Relaxed surfaces of La10Sb3Te3 (P-62m)

Miller indices refer to the conventional cell with roughly a = 9.5 Å, c = 6.6 Å. A slab's termination, or an adsorbate's site, needn't be the most stable one. Unless it was free, the lattice is the bulk crystal's, which may come from another functional.

A (10-10) slab (20 La, 6 Sb and 6 Te atoms), relaxed in RPBE:
32
Lattice="6.6743 0 0 0 9.6381 0 0 0 30.402" pbc="T T F"
Sb 0 2.887 7.836
Te 3.337 6.738 7.791
La 1.643 0.01 8.286
La 5.031 0.01 8.286
La 3.337 3.594 8.801
La 0 6.004 8.832
Te 3.337 1.159 11.012
La 0 2.339 11.047
La 3.337 7.299 11.015
Sb 0 8.489 11.002
La 3.337 3.582 13.196
La 0 6.06 13.183
La 1.656 0.006 13.804
La 5.018 0.006 13.804
Sb 0 2.98 14.243
Te 3.337 6.668 14.219
Te 3.337 1.849 16.183
Sb 0 7.799 16.159
La 1.656 4.825 16.598
La 5.018 4.825 16.598
La 0 1.241 17.219
La 3.337 8.401 17.206
La 3.337 2.48 19.387
Sb 0 3.67 19.4
Te 3.337 5.978 19.39
La 0 7.158 19.355
La 0 1.185 21.57
La 3.337 8.413 21.601
La 1.643 4.829 22.116
La 5.031 4.829 22.116
Te 3.337 1.919 22.611
Sb 0 7.706 22.566

A (10-10) slab with Cl added as an adsorbate (1 Cl, 20 La, 6 Sb and 6 Te atoms), relaxed in RPBE with the first 16 atoms held:
33
Lattice="6.6743 0 0 0 9.6381 0 0 0 30.402" pbc="T T F"
Te 3.337 6.738 6.541
Sb 0 2.887 6.586
La 1.643 0.01 7.036
La 5.031 0.01 7.036
La 3.337 3.594 7.551
La 0 6.004 7.582
Te 3.337 1.159 9.762
La 0 2.339 9.797
La 3.337 7.299 9.765
Sb 0 8.489 9.752
La 3.337 3.582 11.946
La 0 6.06 11.933
La 1.656 0.006 12.554
La 5.018 0.006 12.554
Sb 0 2.98 12.993
Te 3.337 6.668 12.969
Te 3.337 1.848 14.934
Sb 0 7.8 14.888
La 1.662 4.819 15.356
La 5.012 4.819 15.356
La 3.337 8.405 15.933
La 0 1.244 15.993
La 3.337 2.486 18.127
La 0 7.193 18.059
Sb 0 3.682 18.176
Te 3.337 6.005 18.154
La 3.337 8.466 20.301
La 0 1.313 20.582
La 1.643 4.85 20.888
La 5.031 4.85 20.888
Sb 0 7.77 21.229
Te 3.337 1.922 21.313
Cl 0 3.354 22.827

A (10-10) slab with Cl added as an adsorbate (1 Cl, 20 La, 6 Sb and 6 Te atoms), relaxed in RPBE with the first 16 atoms held:
33
Lattice="6.6743 0 0 0 9.6381 0 0 0 30.402" pbc="T T F"
Te 3.337 6.738 6.541
Sb 0 2.887 6.586
La 1.643 0.01 7.036
La 5.031 0.01 7.036
La 3.337 3.594 7.551
La 0 6.004 7.582
Te 3.337 1.159 9.762
La 0 2.339 9.797
La 3.337 7.299 9.765
Sb 0 8.489 9.752
La 3.337 3.582 11.946
La 0 6.06 11.933
La 1.656 0.006 12.554
La 5.018 0.006 12.554
Sb 0 2.98 12.993
Te 3.337 6.668 12.969
Te 3.337 1.84 14.92
Sb 0 7.796 14.908
La 1.659 4.823 15.355
La 5.016 4.823 15.355
La 0 1.241 15.944
La 3.337 8.389 15.987
La 3.337 2.447 18.106
La 0 7.144 18.087
Sb 0 3.639 18.162
Te 3.337 5.953 18.18
La 0 1.113 20.249
La 3.337 8.212 20.704
La 1.661 4.78 20.921
La 5.014 4.78 20.921
Sb 0 7.661 21.247
Te 3.337 1.795 21.285
Cl 3.337 6.145 22.932
